Relaxed structures from a DFT study of interstitial H in amorphous In-Zn oxide (In:Zn = 2:1)

They can include metastable forms and reference structures, such as a clean host or a free molecule. Learned potentials proposed many of the starting structures, and made any amorphous part.

A periodic cell (In48O96Zn24), relaxed in r2SCAN:
168
Lattice="13.0532 0 0 0 13.0532 0 0 0 13.0532" pbc="T T T"
O 9.805 8.923 0.233
Zn 4.425 4.537 0.261
O 0.136 7.859 0.313
In 1.004 12.054 0.349
O 6.753 3.673 0.354
O 5.182 6.29 0.522
Zn 10.186 10.856 0.472
O 4.756 11.42 0.55
O 5.278 0.973 0.655
Zn 6.582 10.596 0.729
O 9.256 12.735 0.741
In 11.089 0.718 0.823
O 11.99 11.798 0.825
Zn 3.429 7.153 0.942
O 12.583 4.979 1.024
O 2.611 5.43 0.993
O 12.938 1.622 1.15
In 7.332 5.509 1.08
O 2.515 0.42 1.159
O 9.428 4.68 1.209
O 3.279 8.941 1.415
Zn 5.881 2.537 1.72
O 3.981 3.176 1.696
O 7.866 7.452 1.682
Zn 7.963 0.121 2.075
In 13.041 6.931 2.134
In 4.419 12.808 2.179
In 12.325 3.298 2.288
Zn 9.631 8.445 2.295
O 7.117 11.422 2.291
O 10.53 2.052 2.387
Zn 8.858 3.089 2.367
O 1.153 11.474 2.391
O 10.194 10.396 2.519
In 1.002 0.73 2.706
O 7.394 1.868 2.695
O 11.016 7.161 2.651
In 12.214 10.794 2.835
In 2.649 4.354 2.895
Zn 10.145 5.526 2.936
O 0.395 8.875 3.014
In 2.422 9.867 3.043
O 6.432 5.404 3.085
O 1.054 2.969 3.394
O 1.272 5.912 3.449
In 6.644 7.487 3.414
O 3.866 11.364 3.584
O 12.255 12.98 3.703
O 11.6 4.467 3.801
In 8.557 10.905 3.842
O 8.976 4.318 3.942
O 8.321 8.796 3.867
O 8.896 12.995 3.939
Zn 10.59 0.908 4.087
O 5.134 0.742 4.158
O 2.325 0.802 4.194
O 5.196 8.553 4.477
Zn 5.233 10.465 4.653
In 7.187 0.823 4.871
O 3.43 3.953 4.869
O 12.164 10.365 4.948
In 7.242 4.711 5.011
In 0.036 5.243 5.026
O 6.825 11.438 5.046
Zn 4.738 2.517 5.1
In 0.364 8.658 5.132
O 2.298 9.399 5.068
In 1.752 2.353 5.437
Zn 10.194 3.698 5.35
O 7.129 6.769 5.441
Zn 12.839 12.238 5.381
In 3.523 12.74 5.389
O 6.584 2.809 5.544
O 10.262 1.829 5.747
In 8.657 8.22 5.823
O 9.266 10.385 6.01
O 0.443 6.915 6.128
O 1.475 12.111 6.33
O 1.19 4.126 6.422
O 11.599 4.602 6.414
In 5.383 7.812 6.449
O 3.507 1.573 6.505
O 10.51 7.835 6.52
O 4.4 11.228 6.485
O 0.164 1.649 6.671
O 8.804 4.794 6.723
In 3.003 5.031 6.843
In 11.203 10.082 6.808
O 7.895 0.142 6.899
In 7.514 11.033 6.94
In 2.366 10.205 7.008
O 11.572 12.294 7.037
O 4.908 5.867 7.09
O 7.153 8.826 7.24
O 0.314 9.402 7.328
In 9.981 0.593 7.392
In 10.51 5.988 7.507
In 12.573 3.3 7.738
O 3.965 8.836 7.669
In 0.427 0.018 7.956
Zn 0.67 7.388 8.043
O 2.25 6.224 8.439
In 8.377 4.004 8.55
In 3.623 1.688 8.606
O 3.529 3.74 8.578
In 4.716 11.432 8.618
O 8.989 2.012 8.705
O 2.691 11.41 8.742
O 5.229 0.454 8.792
Zn 5.185 4.924 8.795
O 10.91 9.796 8.819
In 7.312 0.594 8.935
O 10.864 4.177 8.944
O 11.99 6.781 8.878
Zn 7.591 7.894 8.934
O 6.801 11.254 8.88
O 9.016 6.554 9.125
O 1.752 1.072 9.308
O 6.472 3.655 9.262
Zn 12.989 9.784 9.347
O 11.95 1.377 9.42
In 3.531 7.752 9.377
O 9.245 12.608 9.393
O 0.609 3.847 9.453
O 1.577 8.598 9.613
O 0.095 11.701 9.554
Zn 9.531 10.755 9.784
In 10.558 8.032 9.928
O 5.854 8.131 9.858
In 2.49 4.728 10.178
O 8.589 9.094 10.246
In 12.269 5.276 10.341
O 4.313 5.914 10.283
In 10.357 2.614 10.363
In 2.065 12.246 10.525
In 6.645 9.985 10.685
In 11.691 12.64 10.713
In 0.469 2.186 10.829
O 8.663 3.853 10.808
O 4.715 10.922 10.784
Zn 8.945 5.747 11.03
O 12.211 8.818 11.004
O 7.048 1.063 11.064
O 3.547 0.492 11.34
O 1.059 5.934 11.283
In 6.626 3.162 11.367
O 10.289 11.351 11.54
O 11.803 3.615 11.636
O 10.753 6.355 11.606
In 1.151 8.097 11.585
O 0.438 0.239 11.737
O 4.547 3.373 11.745
In 5.505 7.079 11.68
In 8.739 12.898 11.729
O 10.471 1.096 11.822
O 3.394 8.041 11.762
In 5.388 12.763 11.931
O 1.866 3.262 11.96
O 7.185 11.55 12.038
O 7.535 6.459 12.07
O 1.867 10.726 12.063
O 6.276 9.027 12.609
In 3.768 9.933 12.591
Zn 11.416 8.121 12.699
In 3.352 1.941 12.896
Zn 1.101 4.827 12.944
Zn 8.084 8.197 12.889
Zn 10.894 4.796 13.008
